Relaxed structures from a DFT study of gaseous TeEtF; name: ethylfluorotellurium

They can include metastable forms and fragments. An ion may have rearranged or come apart. Learned potentials proposed many of the starting structures.

The neutral form of TeEtF (2 C, 1 F, 5 H and 1 Te atoms, singlet), relaxed in ωB97X-D3(BJ):
9
pbc="F F F"
Te 0.153 -0.007 2.139
C -0.171 -0.478 -0.856
C -0.387 0.609 0.188
H -0.403 -0.101 -1.856
H 0.868 -0.812 -0.853
H -0.805 -1.344 -0.657
H -1.439 0.902 0.268
H 0.19 1.508 -0.028
F 1.993 -0.278 1.656

The cation of TeEtF (2 C, 1 F, 5 H and 1 Te atoms, charge +1, doublet), relaxed in ωB97X-D3(BJ):
9
pbc="F F F"
Te 0.119 -0.078 2.108
C -0.134 -0.441 -0.865
C -0.394 0.625 0.2
H -0.384 -0.011 -1.837
H 0.914 -0.739 -0.889
H -0.758 -1.325 -0.719
H -1.446 0.914 0.28
H 0.207 1.528 0.059
F 1.875 -0.472 1.664

The anion of TeEtF (2 C, 1 F, 5 H and 1 Te atoms, charge -1, doublet), relaxed in ωB97X-D3(BJ):
9
pbc="F F F"
Te 2.047 -0.514 0.695
C -0.563 0.696 -0.353
C 0.208 -0.616 -0.393
H 0.006 1.497 -0.834
H -0.733 0.974 0.689
H -1.534 0.609 -0.862
H 0.45 -0.914 -1.417
H -0.366 -1.414 0.079
F 0.485 -0.318 2.397
